Relaxed structures from a DFT study of a vacancy of Mo beside an adatom of H in free-standing monolayer 2H-MoTe2

They can include metastable forms and reference structures, such as a clean host or a free molecule. Learned potentials proposed many of the starting structures, and made any amorphous part.

A slab (HMo35Te72, charge +1, net moment 2 μB), relaxed in HSE06:
108
Lattice="21.0747 0 0 -10.5374 18.2512 0 0 0 20" pbc="T T F"
Te 3.623 2.092 7.52
Te 1.79 5.065 7.528
Te -5.258 17.269 7.528
Te 7.08 2.046 7.568
Te 10.567 2.034 7.57
Te 14.069 2.009 7.608
Te 17.573 1.953 7.596
Te -1.716 4.959 7.59
Te 15.83 5.045 7.583
Te 5.312 5.109 7.568
Te 8.818 5.091 7.574
Te 12.32 5.074 7.575
Te -3.515 8.078 7.578
Te -0.009 8.065 7.585
Te 3.512 8.105 7.574
Te 7.045 8.134 7.57
Te 10.554 8.132 7.575
Te 14.055 8.114 7.578
Te -1.784 11.137 7.577
Te 1.726 11.132 7.573
Te 5.238 11.134 7.575
Te -5.299 11.169 7.578
Te 8.775 11.179 7.609
Te 12.285 11.187 7.583
Te -3.557 14.21 7.584
Te -0.034 14.18 7.573
Te 3.475 14.174 7.608
Te 6.96 14.159 7.591
Te 10.478 14.24 7.595
Te -7.102 14.285 7.59
Te -1.763 17.24 7.574
Te 1.723 17.22 7.575
Te 5.204 17.198 7.59
Te 0.153 1.846 7.666
Te -8.87 17.461 7.668
Te 8.711 17.195 7.808
Mo 7.017 0.013 9.357
Mo 10.527 0.007 9.365
Mo 3.626 0.122 9.352
Mo 19.37 2.909 9.377
Mo 12.307 3.05 9.37
Mo 15.849 3.028 9.384
Mo 1.92 3.082 9.354
Mo 5.328 3.076 9.354
Mo 8.822 3.056 9.36
Mo -3.482 6.038 9.366
Mo 0.042 6.006 9.36
Mo 3.521 6.071 9.357
Mo 7.058 6.112 9.36
Mo 10.571 6.103 9.363
Mo 14.073 6.08 9.366
Mo -5.269 9.125 9.363
Mo -1.77 9.097 9.36
Mo 1.745 9.104 9.361
Mo 5.27 9.114 9.365
Mo 8.796 9.133 9.37
Mo 12.302 9.147 9.367
Mo 3.478 12.126 9.374
Mo 6.964 12.146 9.384
Mo -7.049 12.216 9.367
Mo -3.544 12.169 9.36
Mo -0.027 12.152 9.363
Mo 10.548 12.212 9.384
Mo 8.69 15.073 9.437
Mo -1.781 15.21 9.36
Mo 1.703 15.2 9.374
Mo 5.235 15.191 9.402
Mo -5.315 15.284 9.359
Mo 12.201 15.318 9.377
Mo 3.464 18.209 9.384
Mo 6.862 18.235 9.435
Te 0.154 1.841 11.047
Te -8.872 17.467 11.043
Te 7.075 2.046 11.145
Te -1.71 4.976 11.144
Te 5.31 5.104 11.145
Te 8.815 5.089 11.147
Te -3.512 8.082 11.148
Te -0.008 8.065 11.134
Te 3.508 8.098 11.146
Te -1.787 11.136 11.145
Te -5.293 11.168 11.148
Te -3.558 14.211 11.134
Te -7.083 14.284 11.143
Te -1.772 17.24 11.146
Te 10.557 2.035 11.158
Te 14.054 2.02 11.151
Te 17.575 2.004 11.199
Te 3.622 2.091 11.186
Te 1.792 5.06 11.185
Te 12.316 5.079 11.157
Te 15.828 5.063 11.16
Te 7.041 8.125 11.158
Te 10.557 8.126 11.158
Te 14.058 8.116 11.151
Te 1.716 11.123 11.158
Te 5.226 11.114 11.173
Te 8.777 11.161 11.151
Te 12.3 11.175 11.161
Te 6.929 14.111 11.219
Te -0.047 14.176 11.158
Te 3.45 14.159 11.158
Te 10.524 14.216 11.202
Te 1.7 17.219 11.173
Te 5.147 17.196 11.219
Te 8.658 17.166 11.197
Te -5.262 17.272 11.183
H 7.712 16.615 12.48

A slab (HMo35Te72, charge +1, net moment 4 μB), relaxed in HSE06:
108
Lattice="21.0747 0 0 -10.5374 18.2512 0 0 0 20" pbc="T T F"
Te -1.765 5.12 7.55
Te 1.758 5.148 7.524
Te -6.968 14.157 7.512
Te -5.202 17.198 7.501
Te 7.042 2.013 7.595
Te 10.544 2.032 7.578
Te 14.042 2.021 7.603
Te 17.547 2.017 7.611
Te 3.533 2.063 7.583
Te 5.273 5.091 7.591
Te 8.786 5.072 7.586
Te 12.296 5.071 7.591
Te 15.808 5.073 7.61
Te -3.52 8.12 7.591
Te -0.006 8.119 7.61
Te 3.516 8.132 7.578
Te 7.03 8.116 7.576
Te 10.54 8.116 7.595
Te 14.047 8.108 7.584
Te -5.262 11.134 7.593
Te 5.252 11.14 7.589
Te -1.756 11.153 7.58
Te 1.746 11.157 7.584
Te 8.768 11.151 7.606
Te 12.307 11.158 7.613
Te -3.515 14.192 7.628
Te -0.002 14.186 7.581
Te 3.501 14.192 7.613
Te 6.961 14.152 7.562
Te 10.504 14.188 7.633
Te -1.735 17.232 7.578
Te 1.74 17.231 7.587
Te 5.221 17.219 7.581
Te 0.009 2.093 7.781
Te 8.764 17.219 7.832
Te -8.873 17.294 8.055
Mo 3.814 0.024 9.378
Mo 10.535 0.01 9.376
Mo 17.386 0.005 9.43
Mo 8.795 3.036 9.372
Mo 12.286 3.041 9.38
Mo 15.794 3.039 9.394
Mo 5.291 3.055 9.369
Mo 1.852 3.233 9.377
Mo 19.223 3.184 9.392
Mo -3.491 6.104 9.388
Mo 0.004 6.056 9.38
Mo 3.489 6.113 9.371
Mo 7.03 6.1 9.371
Mo 10.539 6.083 9.376
Mo 14.045 6.094 9.383
Mo -1.773 9.141 9.381
Mo 1.768 9.139 9.377
Mo 5.274 9.116 9.376
Mo 8.77 9.119 9.381
Mo 12.308 9.121 9.384
Mo 15.795 9.112 9.384
Mo -3.508 12.135 9.382
Mo 3.498 12.149 9.383
Mo 10.532 12.145 9.396
Mo -6.983 12.189 9.39
Mo -0.009 12.165 9.379
Mo 6.984 12.159 9.391
Mo -8.63 14.956 9.407
Mo 8.636 15.064 9.416
Mo -5.32 15.239 9.385
Mo -1.729 15.22 9.378
Mo 1.731 15.208 9.383
Mo 5.271 15.206 9.401
Mo -3.506 18.204 9.373
Mo 3.481 18.23 9.389
Te -8.82 17.296 10.776
Te 0.03 2.081 10.983
Te 7.04 2.016 11.147
Te 5.273 5.09 11.149
Te -0.002 8.12 11.148
Te -3.509 14.194 11.136
Te 8.701 17.195 11.117
Te 10.536 2.032 11.172
Te 14.028 2.026 11.173
Te 3.54 2.07 11.164
Te 17.541 2.055 11.199
Te -1.754 5.126 11.224
Te 1.767 5.149 11.225
Te 8.782 5.069 11.159
Te 12.289 5.072 11.168
Te 15.802 5.084 11.166
Te -3.517 8.123 11.178
Te 3.516 8.126 11.17
Te 7.026 8.108 11.175
Te 10.538 8.109 11.165
Te 14.046 8.106 11.183
Te -5.255 11.131 11.178
Te 5.243 11.126 11.177
Te 8.765 11.134 11.173
Te 12.312 11.148 11.166
Te -1.753 11.153 11.182
Te 1.743 11.152 11.175
Te 6.939 14.121 11.24
Te -0.007 14.186 11.178
Te 3.485 14.182 11.164
Te 10.516 14.167 11.18
Te -1.737 17.236 11.171
Te 1.724 17.231 11.177
Te 5.173 17.214 11.229
Te -6.949 14.15 11.278
Te -5.194 17.208 11.255
H 7.863 16.703 12.499

A slab (HMo35Te72, charge +1), relaxed in HSE06:
108
Lattice="21.0747 0 0 -10.5374 18.2512 0 0 0 20" pbc="T T F"
Te 7.096 2.049 7.543
Te 10.571 2.029 7.548
Te 3.662 2.114 7.479
Te 1.805 5.045 7.508
Te 5.322 5.121 7.543
Te 8.822 5.093 7.54
Te 12.319 5.07 7.545
Te -3.515 8.06 7.547
Te 3.511 8.107 7.539
Te 7.043 8.14 7.547
Te 10.55 8.133 7.545
Te 14.051 8.112 7.539
Te -1.791 11.133 7.542
Te -5.315 11.177 7.547
Te -1.761 17.238 7.539
Te -5.265 17.292 7.507
Te 0.206 1.826 7.595
Te 17.579 1.933 7.57
Te 14.063 2 7.573
Te -1.703 4.905 7.567
Te 15.828 5.023 7.556
Te -0.008 8.05 7.555
Te 1.724 11.13 7.55
Te 5.235 11.138 7.556
Te 8.764 11.178 7.573
Te 12.264 11.195 7.555
Te -3.569 14.219 7.554
Te -0.037 14.179 7.55
Te 3.476 14.174 7.586
Te 6.96 14.162 7.597
Te -7.141 14.324 7.566
Te 10.463 14.256 7.568
Te 1.725 17.216 7.556
Te 5.208 17.198 7.597
Te -8.852 17.517 7.592
Te 8.805 17.251 7.959
Mo 7.034 0.009 9.327
Mo 3.611 0.172 9.317
Mo 1.955 3.041 9.319
Mo 12.319 3.047 9.343
Mo 5.349 3.088 9.325
Mo 8.835 3.066 9.332
Mo 0.039 5.985 9.324
Mo 17.6 6.007 9.328
Mo 3.525 6.087 9.327
Mo 7.073 6.118 9.332
Mo 10.57 6.103 9.333
Mo 14.072 6.08 9.332
Mo -1.772 9.091 9.324
Mo 1.747 9.095 9.331
Mo 5.26 9.114 9.34
Mo 8.798 9.145 9.343
Mo 12.302 9.147 9.332
Mo 15.797 9.12 9.325
Mo -0.039 12.145 9.334
Mo -3.55 12.171 9.324
Mo 14.002 12.238 9.328
Mo -1.787 15.216 9.331
Mo -5.334 15.293 9.323
Mo 12.139 15.359 9.349
Mo -0.014 18.249 9.34
Mo 19.37 2.834 9.35
Mo 15.843 2.997 9.358
Mo 3.473 12.132 9.353
Mo 6.972 12.135 9.369
Mo 10.517 12.221 9.358
Mo 8.691 15.098 9.448
Mo 1.706 15.193 9.353
Mo 5.221 15.182 9.4
Mo 3.458 18.221 9.369
Mo 6.884 18.229 9.448
Te 0.187 1.802 11.031
Te -8.885 17.514 11.028
Te 7.088 2.048 11.113
Te 10.559 2.033 11.128
Te 14.048 2.021 11.14
Te -1.697 4.932 11.095
Te 1.801 5.036 11.138
Te 5.318 5.114 11.113
Te 8.82 5.092 11.124
Te 12.318 5.081 11.126
Te 15.827 5.052 11.121
Te -0.013 8.047 11.097
Te -3.514 8.066 11.103
Te 3.502 8.095 11.125
Te 7.04 8.128 11.128
Te 10.559 8.127 11.126
Te 14.058 8.116 11.119
Te -1.8 11.128 11.112
Te 1.706 11.115 11.128
Te 5.218 11.109 11.15
Te -5.31 11.176 11.102
Te 8.774 11.155 11.14
Te 12.289 11.181 11.121
Te -3.575 14.217 11.096
Te -0.059 14.171 11.128
Te -7.115 14.316 11.094
Te -1.776 17.237 11.125
Te -5.276 17.293 11.137
Te 17.576 2.013 11.193
Te 3.653 2.109 11.161
Te 6.919 14.096 11.211
Te 3.436 14.151 11.152
Te 10.532 14.215 11.192
Te 1.692 17.215 11.15
Te 5.13 17.195 11.211
Te 8.626 17.148 11.268
H 7.649 16.584 12.521

A slab (HMo35Te72, net moment 3 μB), relaxed in HSE06:
108
Lattice="21.0747 0 0 -10.5374 18.2512 0 0 0 20" pbc="T T F"
Te 1.768 5.143 7.494
Te -5.199 17.211 7.494
Te 3.547 2.048 7.635
Te 7.053 2.024 7.585
Te 10.556 2.029 7.587
Te 14.061 2.01 7.627
Te 17.573 1.969 7.622
Te -1.725 5.027 7.589
Te 5.28 5.096 7.584
Te 8.792 5.076 7.604
Te 12.307 5.069 7.595
Te 15.824 5.051 7.604
Te -3.517 8.096 7.595
Te -0.009 8.107 7.6
Te 3.516 8.124 7.599
Te 7.036 8.127 7.587
Te 10.543 8.123 7.596
Te 14.049 8.111 7.597
Te -1.766 11.148 7.591
Te 5.249 11.146 7.595
Te -5.285 11.158 7.595
Te 1.742 11.151 7.59
Te 8.772 11.173 7.628
Te 12.286 11.178 7.605
Te -7.047 14.243 7.591
Te -3.522 14.19 7.601
Te -0.01 14.184 7.59
Te 3.495 14.185 7.632
Te 6.974 14.17 7.61
Te 10.492 14.234 7.623
Te -1.745 17.234 7.599
Te 1.738 17.224 7.595
Te 5.219 17.205 7.609
Te 0.125 1.916 7.73
Te -8.814 17.398 7.724
Te 8.749 17.219 7.857
Mo 10.544 0.008 9.385
Mo 8.804 3.028 9.377
Mo 12.293 3.044 9.388
Mo 15.832 3.033 9.402
Mo 19.326 3.023 9.391
Mo 5.335 3.08 9.37
Mo 1.807 3.262 9.367
Mo -3.489 6.065 9.383
Mo 0.035 6.059 9.375
Mo 3.493 6.086 9.373
Mo 7.025 6.111 9.377
Mo 10.556 6.095 9.382
Mo 14.062 6.08 9.384
Mo -1.771 9.122 9.378
Mo 1.748 9.133 9.379
Mo 5.28 9.128 9.384
Mo 8.784 9.124 9.389
Mo 12.297 9.138 9.385
Mo 15.802 9.123 9.381
Mo 3.491 12.137 9.395
Mo -7.03 12.197 9.385
Mo -3.523 12.156 9.379
Mo -0.01 12.162 9.383
Mo 6.972 12.155 9.406
Mo 10.544 12.194 9.403
Mo -1.754 15.199 9.38
Mo 1.719 15.206 9.395
Mo 5.254 15.201 9.425
Mo 12.279 15.226 9.391
Mo -5.274 15.252 9.376
Mo -6.81 18.185 9.365
Mo -3.521 18.233 9.374
Mo 3.475 18.212 9.406
Mo 8.685 15.078 9.459
Mo 6.862 18.233 9.458
Te 0.124 1.897 10.997
Te -8.837 17.413 10.994
Te 3.544 2.045 11.098
Te 7.046 2.025 11.162
Te 10.545 2.031 11.179
Te 14.047 2.023 11.171
Te 17.577 2.025 11.208
Te -1.717 5.043 11.175
Te 1.768 5.134 11.249
Te 5.276 5.089 11.162
Te 8.788 5.074 11.153
Te 12.303 5.075 11.173
Te 15.822 5.071 11.174
Te -3.514 8.1 11.167
Te -0.009 8.104 11.154
Te 3.511 8.114 11.158
Te 7.031 8.116 11.179
Te 10.546 8.117 11.173
Te 14.052 8.112 11.169
Te -1.769 11.146 11.169
Te 1.731 11.14 11.181
Te 5.236 11.124 11.194
Te -5.279 11.157 11.167
Te 8.776 11.152 11.171
Te 12.303 11.165 11.176
Te 6.941 14.118 11.246
Te -7.029 14.244 11.176
Te -3.525 14.191 11.154
Te -0.025 14.18 11.182
Te 3.468 14.169 11.179
Te 10.542 14.209 11.21
Te -5.21 17.216 11.249
Te -1.756 17.234 11.159
Te 1.713 17.223 11.194
Te 5.159 17.204 11.247
Te 8.676 17.179 11.21
H 7.737 16.628 12.506

A slab (HMo35Te72, net moment 1 μB), relaxed in HSE06:
108
Lattice="21.0747 0 0 -10.5374 18.2512 0 0 0 20" pbc="T T F"
Te 1.766 5.119 7.506
Te -5.203 17.216 7.51
Te 7.057 2.025 7.572
Te 10.556 2.031 7.578
Te 14.058 2.017 7.614
Te 17.56 1.982 7.602
Te 3.563 2.056 7.57
Te -1.74 5.02 7.587
Te 5.281 5.097 7.573
Te 8.794 5.081 7.584
Te 12.302 5.075 7.584
Te 15.815 5.058 7.601
Te -3.518 8.095 7.586
Te -0.012 8.097 7.593
Te 3.511 8.121 7.578
Te 7.034 8.129 7.575
Te 10.542 8.131 7.592
Te 14.047 8.115 7.587
Te -1.766 11.144 7.581
Te 1.74 11.147 7.577
Te 5.248 11.145 7.589
Te -5.284 11.156 7.594
Te 8.771 11.178 7.611
Te 12.284 11.184 7.601
Te -7.029 14.229 7.567
Te -3.517 14.189 7.591
Te -0.009 14.181 7.58
Te 3.493 14.186 7.616
Te 6.966 14.166 7.581
Te 10.503 14.245 7.642
Te -1.741 17.231 7.58
Te 1.74 17.225 7.58
Te 5.231 17.213 7.609
Te 0.087 1.93 7.701
Te -8.811 17.367 7.715
Te 8.769 17.229 7.847
Mo 5.319 3.068 9.349
Mo 1.835 3.185 9.349
Mo -6.848 18.244 9.344
Mo 10.542 0.004 9.371
Mo 8.802 3.039 9.363
Mo 15.83 3.034 9.394
Mo 19.306 2.996 9.383
Mo 12.294 3.051 9.377
Mo 0.022 6.045 9.365
Mo -3.495 6.069 9.378
Mo 3.493 6.091 9.358
Mo 7.032 6.109 9.362
Mo 10.551 6.095 9.371
Mo 14.052 6.086 9.377
Mo -1.773 9.118 9.371
Mo 1.751 9.127 9.367
Mo 5.27 9.118 9.371
Mo 8.775 9.135 9.378
Mo 12.301 9.143 9.378
Mo 15.803 9.118 9.375
Mo 3.486 12.141 9.381
Mo -7.028 12.205 9.379
Mo -3.516 12.157 9.372
Mo -0.011 12.155 9.372
Mo 6.978 12.161 9.394
Mo 10.533 12.184 9.397
Mo 8.64 15.095 9.444
Mo -8.738 15.222 9.391
Mo -5.273 15.237 9.368
Mo -1.752 15.203 9.368
Mo 1.722 15.207 9.381
Mo 5.253 15.194 9.411
Mo -3.505 18.235 9.361
Mo 3.471 18.22 9.391
Mo 17.416 0.017 9.453
Te 0.112 1.887 11.004
Te -8.83 17.392 10.994
Te 7.046 2.029 11.143
Te 3.563 2.053 11.12
Te 5.277 5.086 11.139
Te 8.786 5.076 11.145
Te -0.008 8.093 11.141
Te -3.517 14.194 11.147
Te 10.542 2.033 11.161
Te 14.041 2.026 11.161
Te 17.563 2.039 11.217
Te -1.725 5.032 11.162
Te 1.771 5.104 11.207
Te 12.296 5.078 11.165
Te 15.811 5.076 11.165
Te -3.513 8.1 11.163
Te 3.507 8.108 11.151
Te 7.027 8.115 11.165
Te 10.541 8.122 11.159
Te 14.049 8.116 11.165
Te -1.766 11.142 11.161
Te 1.731 11.136 11.169
Te 5.234 11.122 11.174
Te -5.277 11.156 11.157
Te 8.77 11.157 11.169
Te 12.299 11.171 11.168
Te 6.932 14.117 11.247
Te -7.007 14.229 11.191
Te -0.021 14.179 11.167
Te 3.466 14.171 11.167
Te 10.542 14.222 11.18
Te -5.222 17.23 11.206
Te -1.752 17.235 11.152
Te 1.715 17.225 11.18
Te 5.163 17.209 11.223
Te 8.678 17.188 11.209
H 7.724 16.644 12.494

A slab (HMo35Te72, net moment 5 μB), relaxed in HSE06:
108
Lattice="21.0747 0 0 -10.5374 18.2512 0 0 0 20" pbc="T T F"
Te -1.764 5.134 7.544
Te 1.747 5.118 7.544
Te -6.973 14.157 7.543
Te 6.989 14.17 7.549
Te -5.232 17.205 7.544
Te 5.229 17.219 7.549
Te 3.51 2.027 7.594
Te 7.026 2.018 7.588
Te 10.538 2.03 7.575
Te 14.048 2.021 7.593
Te 17.566 2.027 7.614
Te 5.261 5.076 7.588
Te 8.78 5.069 7.579
Te 12.296 5.07 7.587
Te 15.812 5.077 7.602
Te -3.518 8.126 7.587
Te -0.003 8.122 7.602
Te 3.512 8.125 7.572
Te 7.027 8.111 7.574
Te 10.539 8.114 7.586
Te 14.049 8.111 7.582
Te -5.259 11.142 7.587
Te 5.259 11.144 7.576
Te -1.753 11.155 7.578
Te 1.751 11.157 7.575
Te 8.774 11.156 7.593
Te 12.303 11.155 7.601
Te -3.505 14.188 7.602
Te 0.001 14.189 7.575
Te 3.509 14.194 7.597
Te 10.538 14.199 7.613
Te -1.744 17.231 7.572
Te 1.743 17.234 7.577
Te -0.021 2.056 7.776
Te -8.766 17.204 7.775
Te 8.81 17.255 7.776
Mo 10.533 0.003 9.366
Mo 5.27 3.043 9.371
Mo 8.786 3.039 9.365
Mo 12.287 3.037 9.37
Mo 15.795 3.046 9.382
Mo -1.824 3.211 9.39
Mo 1.832 3.184 9.387
Mo -3.495 6.112 9.383
Mo -0.006 6.074 9.379
Mo 3.493 6.112 9.367
Mo 7.025 6.09 9.365
Mo 10.535 6.082 9.369
Mo 14.049 6.093 9.376
Mo -1.767 9.143 9.376
Mo 1.768 9.141 9.369
Mo 5.27 9.12 9.366
Mo 8.773 9.122 9.37
Mo 12.301 9.12 9.375
Mo 15.799 9.122 9.378
Mo -3.503 12.149 9.376
Mo -6.992 12.169 9.382
Mo -0.001 12.167 9.37
Mo 3.505 12.152 9.369
Mo 6.994 12.163 9.373
Mo 10.535 12.156 9.382
Mo -8.669 15.067 9.389
Mo 8.684 15.078 9.394
Mo -5.28 15.209 9.379
Mo -1.737 15.212 9.369
Mo 1.739 15.21 9.369
Mo 5.278 15.215 9.377
Mo -6.864 18.246 9.386
Mo -3.498 18.22 9.367
Mo 3.494 18.227 9.374
Mo 6.861 18.232 9.394
Te 0.007 2.089 11.032
Te -8.724 17.213 11.031
Te 8.777 17.235 11.042
Te 7.031 2.019 11.145
Te 5.264 5.08 11.145
Te 0.003 8.128 11.147
Te -3.497 14.19 11.147
Te 3.501 14.188 11.145
Te 3.524 2.034 11.169
Te 10.533 2.028 11.158
Te 14.036 2.02 11.158
Te 17.556 2.043 11.164
Te -1.758 5.141 11.227
Te 1.762 5.135 11.207
Te 8.777 5.068 11.152
Te 12.289 5.068 11.156
Te 15.805 5.081 11.159
Te -3.516 8.131 11.171
Te 3.516 8.126 11.161
Te 7.023 8.108 11.158
Te 10.534 8.109 11.156
Te 14.046 8.11 11.171
Te -5.254 11.141 11.171
Te 5.253 11.136 11.161
Te 8.768 11.145 11.157
Te 12.303 11.147 11.159
Te -1.748 11.158 11.17
Te 1.752 11.157 11.163
Te 6.969 14.146 11.209
Te -6.964 14.159 11.227
Te 0.001 14.19 11.163
Te 10.547 14.182 11.163
Te -5.21 17.21 11.207
Te -1.742 17.233 11.161
Te 1.733 17.232 11.161
Te 5.198 17.214 11.21
H 7.971 16.769 12.457

A slab (HMo35Te72, net moment 1 μB), relaxed in HSE06:
108
Lattice="21.0747 0 0 -10.5374 18.2512 0 0 0 20" pbc="T T F"
Te 1.774 5.13 7.497
Te -5.209 17.223 7.498
Te 7.063 2.029 7.576
Te 10.56 2.031 7.58
Te 14.063 2.008 7.615
Te 17.578 1.969 7.627
Te 3.567 2.06 7.602
Te -1.721 5.02 7.58
Te 15.829 5.046 7.604
Te 5.288 5.102 7.576
Te 8.801 5.081 7.593
Te 12.313 5.071 7.591
Te -3.517 8.091 7.591
Te -0.01 8.098 7.598
Te 3.514 8.121 7.588
Te 7.039 8.13 7.58
Te 10.548 8.128 7.591
Te 14.051 8.112 7.589
Te -1.772 11.145 7.584
Te 1.735 11.146 7.581
Te 5.244 11.141 7.588
Te -5.289 11.16 7.591
Te 8.77 11.175 7.616
Te 12.285 11.184 7.604
Te -3.53 14.194 7.598
Te -0.018 14.181 7.581
Te 3.485 14.179 7.619
Te 6.963 14.162 7.594
Te 10.493 14.237 7.625
Te -7.052 14.25 7.581
Te -1.749 17.235 7.588
Te 1.733 17.222 7.588
Te 5.209 17.2 7.593
Te 0.128 1.907 7.708
Te -8.826 17.41 7.708
Te 8.754 17.22 7.859
Mo 10.536 0.008 9.375
Mo -1.729 3.019 9.386
Mo 8.809 3.036 9.369
Mo 12.3 3.042 9.381
Mo 15.824 3.025 9.397
Mo 5.338 3.082 9.358
Mo 1.831 3.223 9.356
Mo 0.038 6.043 9.369
Mo -3.476 6.059 9.379
Mo 3.499 6.083 9.365
Mo 7.034 6.111 9.369
Mo 10.56 6.097 9.375
Mo 14.068 6.085 9.379
Mo -1.772 9.12 9.373
Mo 1.749 9.127 9.372
Mo 5.275 9.121 9.375
Mo 8.785 9.13 9.381
Mo 12.303 9.14 9.379
Mo 15.801 9.123 9.376
Mo 3.482 12.134 9.385
Mo -7.028 12.21 9.38
Mo -3.526 12.157 9.373
Mo -0.018 12.158 9.375
Mo 6.969 12.151 9.396
Mo 10.533 12.191 9.397
Mo 8.661 15.083 9.449
Mo -8.792 15.244 9.387
Mo -1.759 15.202 9.372
Mo 1.712 15.2 9.385
Mo 5.239 15.192 9.415
Mo -5.286 15.263 9.37
Mo -6.833 18.225 9.356
Mo -3.521 18.24 9.365
Mo 3.471 18.212 9.396
Mo 6.856 18.207 9.449
Te 0.138 1.879 11.011
Te -8.844 17.434 11.011
Te 3.566 2.059 11.109
Te 8.795 5.078 11.148
Te -0.008 8.095 11.144
Te -3.531 14.197 11.144
Te 7.054 2.031 11.152
Te 10.548 2.032 11.17
Te 14.047 2.017 11.168
Te 17.582 2.018 11.194
Te -1.711 5.035 11.175
Te 1.776 5.117 11.229
Te 5.285 5.093 11.152
Te 12.308 5.075 11.165
Te 15.826 5.065 11.166
Te -3.513 8.096 11.161
Te 3.51 8.11 11.153
Te 7.034 8.119 11.17
Te 10.549 8.121 11.165
Te 14.054 8.114 11.167
Te -1.773 11.144 11.163
Te 1.725 11.136 11.172
Te 5.231 11.121 11.181
Te -5.282 11.16 11.162
Te 8.771 11.156 11.167
Te 12.3 11.173 11.166
Te 6.93 14.113 11.24
Te -0.031 14.178 11.173
Te 3.459 14.164 11.171
Te 10.538 14.215 11.195
Te -7.034 14.252 11.175
Te -5.22 17.231 11.229
Te -1.76 17.236 11.153
Te 1.709 17.222 11.181
Te 5.15 17.196 11.241
Te 8.675 17.175 11.207
H 7.735 16.632 12.503

A slab (HMo35Te72, charge -1, net moment 2 μB), relaxed in r2SCAN+rVV10:
108
Lattice="21.2375 0 0 -10.6187 18.3922 0 0 0 20" pbc="T T F"
Te 3.63 2.095 7.48
Te -1.739 5.094 7.511
Te 1.792 5.127 7.526
Te 3.538 8.184 7.542
Te -1.786 11.231 7.549
Te -7.078 14.341 7.513
Te -5.285 17.38 7.527
Te -1.763 17.364 7.541
Te 7.12 2.048 7.561
Te 10.643 2.043 7.559
Te 14.178 2.016 7.581
Te 17.743 1.971 7.633
Te 5.334 5.142 7.56
Te 8.875 5.124 7.552
Te 12.412 5.107 7.57
Te 15.955 5.08 7.578
Te -3.542 8.156 7.568
Te -0.002 8.161 7.568
Te 7.091 8.195 7.56
Te 10.629 8.197 7.571
Te 14.161 8.176 7.556
Te -5.327 11.247 7.568
Te 1.745 11.23 7.557
Te 5.28 11.224 7.569
Te 8.835 11.271 7.583
Te 12.376 11.278 7.579
Te -3.553 14.31 7.569
Te -0.021 14.289 7.557
Te 3.5 14.282 7.588
Te 6.991 14.266 7.559
Te 10.578 14.38 7.636
Te 5.232 17.314 7.558
Te 1.742 17.352 7.567
Te 0.108 1.938 7.708
Te -8.892 17.518 7.72
Te 8.821 17.353 7.858
Mo 3.684 0.135 9.332
Mo 1.958 3.122 9.327
Mo 5.341 3.084 9.336
Mo 8.884 3.082 9.347
Mo 0.001 6.096 9.344
Mo 3.536 6.165 9.342
Mo 7.111 6.153 9.347
Mo -1.778 9.197 9.35
Mo 1.774 9.192 9.35
Mo -5.34 15.345 9.347
Mo -1.771 15.333 9.349
Mo -3.512 18.371 9.342
Mo 15.94 3.044 9.376
Mo -1.721 3.142 9.357
Mo 12.408 3.055 9.36
Mo -3.492 6.102 9.356
Mo 10.636 6.141 9.353
Mo 14.182 6.139 9.357
Mo 5.296 9.184 9.356
Mo 8.849 9.218 9.362
Mo 12.408 9.213 9.358
Mo 15.92 9.191 9.354
Mo -0.027 12.246 9.354
Mo 3.502 12.231 9.367
Mo 7.023 12.243 9.379
Mo -7.081 12.317 9.357
Mo -3.543 12.254 9.35
Mo 10.606 12.282 9.378
Mo 8.66 15.19 9.435
Mo -8.759 15.329 9.361
Mo 1.725 15.309 9.367
Mo 5.255 15.296 9.4
Mo 6.866 18.297 9.433
Mo -0.018 18.387 9.354
Mo 3.496 18.353 9.377
Te 0.113 1.897 10.933
Te -8.911 17.537 10.944
Te 7.11 2.049 11.122
Te 10.629 2.045 11.147
Te 17.749 2.026 11.141
Te 5.329 5.134 11.123
Te 8.869 5.12 11.146
Te 12.408 5.112 11.143
Te 15.954 5.1 11.147
Te -3.538 8.16 11.139
Te -0.001 8.156 11.127
Te 7.085 8.182 11.148
Te 10.631 8.189 11.144
Te -5.32 11.248 11.139
Te 12.393 11.266 11.149
Te -3.555 14.313 11.127
Te 10.628 14.357 11.144
Te 14.163 2.028 11.161
Te 3.624 2.094 11.183
Te -1.726 5.105 11.193
Te 1.791 5.11 11.15
Te 3.531 8.171 11.156
Te 14.165 8.178 11.156
Te -1.789 11.228 11.153
Te 1.733 11.218 11.156
Te 5.265 11.2 11.165
Te 8.837 11.251 11.163
Te 6.956 14.211 11.247
Te -7.06 14.343 11.196
Te -0.038 14.285 11.156
Te 3.47 14.265 11.168
Te 5.166 17.312 11.245
Te 8.725 17.299 11.18
Te -5.294 17.389 11.153
Te -1.776 17.366 11.155
Te 1.714 17.352 11.164
H 7.812 16.78 12.52
